Relaxed crystal structures

Li2TiO2F (P-3m1), relaxed in r2SCAN:
{"group": "P-3m1", "cell": {"a": 2.902, "c": 7.216}, "sites": [["Li", "2d", "1/3", "2/3", 0.3425], ["Ti", "1a", 0, 0, 0], ["O", "2d", "1/3", "2/3", 0.8378], ["F", "1b", 0, 0, 0.5]]}

LiLa2S3 (Pnma), relaxed in r2SCAN:
{"group": "Pnma", "cell": {"a": 11.165, "b": 4.05, "c": 11.748}, "sites": [["Li", "4c", 0.2487, 0.25, 0.2119], ["La", "4c", 0.3168, 0.25, 0.4871], ["La", "4c", 0.4828, 0.25, 0.8214], ["S", "4c", 0.0552, 0.25, 0.1311], ["S", "4c", 0.2157, 0.25, 0.8052], ["S", "4c", 0.3739, 0.25, 0.053]]}

LiLa2S3 (C2/m), relaxed in r2SCAN:
{"group": "C2/m", "cell": {"a": 7.112, "b": 12.317, "c": 7.039, "beta": 109.76}, "sites": [["Li", "4g", 0, 0.1673, 0], ["La", "2b", 0, 0.5, 0], ["La", "2c", 0, 0, 0.5], ["La", "4h", 0, 0.6668, 0.5], ["S", "4i", 0.2398, 0, 0.2413], ["S", "8j", 0.2507, 0.3295, 0.2416]]}

LiSr2NiN2 (P42/mnm), relaxed in r2SCAN:
{"group": "P4_2/mnm", "cell": {"a": 5.333, "c": 7.39}, "sites": [["Ni", "2a", 0, 0, 0], ["Li", "2b", 0, 0, 0.5], ["Sr", "4d", 0, 0.5, 0.25], ["N", "4f", 0.2398, 0.2398, 0]]}
